Relaxed structures: P4/nmm AgLaOS(001) on R-3m MgCN2(01-12)

6 cells of AgLaOS(001) on 6 of MgCN2(01-12), with [100] along [4-1-3-1]; the film is strained by +5.0% and −4.7% in the plane and +0.3% along its normal. The learned potential PET-MAD placed the film on the substrate, for up to three pairs of terminations. DFT then relaxed up to 6 Å on each side of the interface, with the rest of the substrate held and the rest of the film rigid, and the same atoms of each slab alone.

The interface (24 Ag, 42 C, 24 La, 42 Mg, 84 N, 24 O and 24 S atoms), relaxed in r2SCAN+rVV10:
264
Lattice="6.4857 5.0642 0 -6.4857 10.1284 0 0 0 50.4" pbc="T T F"
N 1.62 2.479 7.292
N -1.623 7.543 7.292
N 1.62 7.543 7.292
N 4.863 7.543 7.292
N -1.623 12.607 7.292
N 1.62 12.607 7.292
C 1.621 1.314 7.618
C -1.621 6.379 7.618
C 1.622 6.379 7.618
C 4.864 6.379 7.618
C -1.621 11.443 7.618
C 1.621 11.443 7.618
Mg -0.001 3.781 7.731
Mg 3.241 3.781 7.731
Mg -3.244 8.845 7.731
Mg -0.001 8.845 7.731
Mg 3.241 8.845 7.731
Mg -0.001 13.909 7.731
N -1.622 5.197 7.985
N 1.621 5.197 7.985
N 4.864 5.197 7.985
N -4.865 10.261 7.985
N -1.622 10.261 7.985
N 1.621 10.261 7.985
N -0.001 3.556 9.864
N 3.242 3.556 9.864
N -3.244 8.62 9.864
N -0.001 8.62 9.864
N 3.242 8.62 9.864
N -0.001 13.684 9.864
Mg -1.623 4.945 10.226
Mg 1.62 4.945 10.226
Mg 4.863 4.945 10.226
Mg -4.866 10.01 10.226
Mg -1.623 10.01 10.226
Mg 1.62 10.01 10.226
C -0.001 2.411 10.277
C -3.244 7.475 10.277
C -0.001 7.475 10.277
C 3.242 7.475 10.277
C -3.244 12.539 10.277
C -0.001 12.539 10.277
N -0.001 1.263 10.69
N -3.244 6.327 10.69
N -0.001 6.327 10.69
N 3.242 6.327 10.69
N -3.243 11.391 10.69
N -0.001 11.391 10.69
N -1.621 4.582 12.409
N 1.621 4.582 12.409
N 4.864 4.582 12.409
N -4.864 9.646 12.409
N -1.621 9.646 12.409
N 1.621 9.646 12.409
Mg 0 0.911 12.862
C -1.621 3.443 12.862
C 1.621 3.443 12.862
Mg -3.243 5.975 12.862
Mg 0 5.975 12.862
Mg 3.243 5.975 12.862
C -4.864 8.507 12.862
C -1.621 8.507 12.862
C 1.621 8.507 12.862
Mg -3.243 11.039 12.862
Mg 0 11.039 12.862
C -1.621 13.572 12.862
N 1.621 2.304 13.315
N -1.621 7.369 13.315
N 1.621 7.369 13.315
N 4.864 7.369 13.315
N -1.621 12.433 13.315
N 1.621 12.433 13.315
N 0 0.556 15.018
N -3.243 5.62 15.018
N 0 5.62 15.018
N 3.243 5.62 15.018
N -3.243 10.684 15.018
N 0 10.684 15.018
Mg 1.621 1.949 15.471
C 0 4.481 15.471
C 3.243 4.481 15.471
Mg -1.621 7.013 15.471
Mg 1.621 7.013 15.471
Mg 4.864 7.013 15.471
C -3.243 9.546 15.471
C 0 9.546 15.471
C 3.243 9.546 15.471
Mg -1.621 12.078 15.471
Mg 1.621 12.078 15.471
C 0 14.61 15.471
N 0 3.343 15.924
N 3.243 3.343 15.924
N -3.243 8.407 15.924
N 0 8.407 15.924
N 3.243 8.407 15.924
N 0 13.471 15.924
N 1.621 1.594 17.628
N -1.621 6.658 17.628
N 1.621 6.658 17.628
N 4.864 6.658 17.628
N -1.621 11.723 17.628
N 1.621 11.723 17.628
Mg 0 2.988 18.081
Mg 3.243 2.988 18.081
C -1.621 5.52 18.081
C 1.621 5.52 18.081
C 4.864 5.52 18.081
Mg -3.243 8.052 18.081
Mg 0 8.052 18.081
Mg 3.243 8.052 18.081
C -4.864 10.584 18.081
C -1.621 10.584 18.081
C 1.621 10.584 18.081
Mg 0 13.116 18.081
N -1.621 4.381 18.534
N 1.621 4.381 18.534
N 4.864 4.381 18.534
N -4.864 9.445 18.534
N -1.621 9.445 18.534
N 1.621 9.445 18.534
N -0.016 2.637 20.259
N 3.226 2.665 20.264
N -3.262 7.713 20.254
N -0.013 7.696 20.279
N 3.218 7.702 20.252
N -0.026 12.78 20.266
C -0.031 1.491 20.68
Mg -1.661 4.036 20.703
Mg 4.831 4.036 20.713
Mg 1.582 4.051 20.719
C -0.038 6.545 20.702
C -3.281 6.567 20.68
C 3.221 6.561 20.689
Mg -4.888 9.099 20.684
Mg -1.64 9.075 20.706
Mg 1.593 9.086 20.714
C -3.259 11.641 20.668
C -0.034 11.631 20.682
N -0.044 0.343 21.102
N -3.301 5.424 21.108
N -0.062 5.4 21.119
N 3.224 5.42 21.128
N -3.26 10.489 21.072
N -0.043 10.483 21.098
N -1.734 3.715 22.885
N 1.586 3.759 22.925
N -4.89 8.839 22.895
N -1.677 8.829 22.95
N 1.582 8.865 22.969
N -1.673 13.854 23.043
Mg -0.025 0.085 23.231
Mg -3.295 10.229 23.176
Mg -0.042 10.201 23.215
C 1.588 2.577 23.276
Mg -3.321 5.186 23.271
Mg 3.138 5.198 23.283
C -1.698 7.643 23.312
C 4.797 7.621 23.28
C 1.519 7.668 23.276
C 1.555 12.74 23.294
Mg -0.113 5.077 23.363
C -1.667 12.691 23.435
N 1.586 1.413 23.626
N -1.713 6.482 23.65
N 1.461 6.494 23.557
N 4.836 6.457 23.652
N 1.51 11.59 23.688
N -1.662 11.511 23.768
Ag -1.72 10.4 25.791
Ag 5.098 5.873 25.945
Ag 1.498 2.847 26.039
Ag 0.089 6.653 26.014
Ag 0.858 12.2 26.032
S -0.497 4.174 26.054
Ag 3.617 8.427 26.201
S 2.64 6.165 26.526
S -0.068 14.247 27.001
S -1.222 8.399 27.114
S 2.136 10.41 27.083
S -3.35 11.721 27.24
La 3.634 4.38 28.742
La -1.803 5.352 28.732
La -3.918 8.699 28.712
La 0.402 1.848 28.79
La 1.453 7.873 28.774
La -0.683 11.185 28.798
O -0.707 3.592 29.905
O 5.235 5.704 29.931
O -0.156 6.544 29.936
O 0.94 12.478 29.945
O 1.982 3.184 29.964
O 2.545 6.116 30.001
O -2.862 7.003 29.994
O 3.105 9.079 29.978
O -2.325 9.928 29.993
O -5.02 10.342 30.026
O 0.38 9.53 30.079
O -1.766 12.872 30.056
La 0.925 4.867 31.217
La 4.168 7.399 31.217
La -1.237 8.243 31.217
La 2.006 10.775 31.217
La -3.399 11.619 31.217
La -0.156 14.151 31.217
S 0.385 1.908 32.772
S 3.627 4.44 32.772
S -1.777 5.284 32.772
S 1.466 7.816 32.772
S -3.939 8.66 32.772
S -0.696 11.192 32.772
Ag 2.007 3.178 34.497
Ag -0.696 3.6 34.509
Ag 5.25 5.71 34.497
Ag 2.546 6.133 34.509
Ag -0.155 6.554 34.497
Ag -2.858 6.976 34.509
Ag 3.088 9.086 34.497
Ag 0.384 9.509 34.509
Ag -2.317 9.931 34.497
Ag -5.02 10.353 34.509
Ag 0.926 12.463 34.497
Ag -1.778 12.885 34.509
S 0.924 4.863 36.234
S 4.167 7.395 36.234
S -1.237 8.239 36.234
S 2.005 10.771 36.234
S -3.4 11.616 36.234
S -0.157 14.148 36.234
La 0.383 1.911 37.791
La 3.626 4.443 37.791
La -1.779 5.288 37.791
La 1.464 7.82 37.791
La -3.941 8.664 37.791
La -0.698 11.196 37.791
O 2.005 3.175 39.005
O 5.247 5.707 39.005
O -0.157 6.551 39.005
O 3.085 9.084 39.005
O -2.319 9.928 39.005
O 0.924 12.46 39.005
O -0.697 3.596 39.051
O 2.546 6.129 39.051
O -2.859 6.973 39.051
O 0.384 9.505 39.051
O -5.021 10.349 39.051
O -1.778 12.881 39.051
La 0.924 4.867 40.231
La 4.167 7.399 40.231
La -1.238 8.243 40.231
La 2.005 10.775 40.231
La -3.4 11.619 40.231
La -0.157 14.151 40.231
S 0.38 1.895 41.87
S 3.623 4.428 41.87
S -1.781 5.271 41.87
S 1.461 7.804 41.87
S -3.943 8.648 41.87
S -0.701 11.18 41.87
Ag -0.692 3.589 43.105
Ag 2.55 6.121 43.105
Ag -2.854 6.965 43.105
Ag 0.388 9.497 43.105
Ag -5.016 10.341 43.105
Ag -1.773 12.873 43.105

The strained slab of P4/nmm AgLaOS(001) alone (24 Ag, 24 La, 24 O and 24 S atoms), relaxed in r2SCAN+rVV10:
96
Lattice="6.4857 5.0642 0 -6.4857 10.1284 0 0 0 30.72" pbc="T T F"
Ag 1.152 2.734 6.707
Ag 5.303 5.897 6.738
Ag -2.292 10.247 6.736
Ag 0.028 12.199 6.744
Ag -0.533 6.509 6.951
Ag 2.651 9.037 6.962
S 0.44 4.643 7.968
S 3.725 7.218 7.962
S -1.578 8.333 7.976
S 1.596 10.864 7.97
S -3.791 11.588 8.021
S -0.555 14.124 8.046
La 3.208 4.402 9.602
La -4.342 8.636 9.605
La -0.037 1.875 9.694
La -2.189 5.25 9.659
La 1.054 7.792 9.667
La -1.098 11.164 9.697
O -0.568 6.516 10.848
O 1.594 3.146 10.868
O -1.119 3.569 10.923
O 4.826 5.671 10.87
O 2.13 6.09 10.882
O -3.264 6.944 10.882
O 2.676 9.052 10.852
O -0.016 9.468 10.928
O -2.727 9.889 10.868
O -5.424 10.31 10.902
O 0.526 12.432 10.871
O -2.193 12.857 10.903
La 0.514 4.832 12.113
La 3.756 7.364 12.113
La -1.648 8.208 12.113
La 1.595 10.74 12.113
La -3.81 11.584 12.113
La -0.567 14.116 12.113
S -0.027 1.873 13.668
S 3.216 4.405 13.668
S -2.189 5.249 13.668
S 1.054 7.781 13.668
S -4.351 8.625 13.668
S -1.108 11.157 13.668
Ag 1.596 3.143 15.393
Ag -1.108 3.565 15.406
Ag 4.839 5.675 15.393
Ag 2.135 6.098 15.406
Ag -0.566 6.519 15.393
Ag -3.27 6.941 15.406
Ag 2.677 9.052 15.393
Ag -0.027 9.474 15.406
Ag -2.728 9.896 15.393
Ag -5.432 10.318 15.406
Ag 0.515 12.428 15.393
Ag -2.189 12.85 15.406
S 0.513 4.828 17.13
S 3.756 7.36 17.13
S -1.649 8.204 17.13
S 1.594 10.736 17.13
S -3.811 11.58 17.13
S -0.568 14.113 17.13
La -0.028 1.876 18.688
La 3.215 4.409 18.688
La -2.19 5.253 18.688
La 1.053 7.785 18.688
La -4.352 8.629 18.688
La -1.109 11.161 18.688
O 1.593 3.14 19.902
O -1.109 3.562 19.948
O 4.836 5.672 19.902
O 2.134 6.094 19.948
O -0.569 6.516 19.902
O -3.27 6.938 19.948
O 2.674 9.049 19.902
O -0.028 9.47 19.948
O -2.731 9.892 19.902
O -5.432 10.314 19.948
O 0.512 12.425 19.902
O -2.189 12.846 19.948
La 0.513 4.832 21.128
La 3.755 7.364 21.128
La -1.649 8.208 21.128
La 1.594 10.74 21.128
La -3.811 11.584 21.128
La -0.568 14.116 21.128
S -0.031 1.86 22.766
S 3.212 4.393 22.766
S -2.193 5.237 22.766
S 1.05 7.769 22.766
S -4.355 8.613 22.766
S -1.112 11.145 22.766
Ag -1.104 3.554 24.002
Ag 2.139 6.086 24.002
Ag -3.266 6.93 24.002
Ag -0.023 9.462 24.002
Ag -5.428 10.306 24.002
Ag -2.185 12.838 24.002
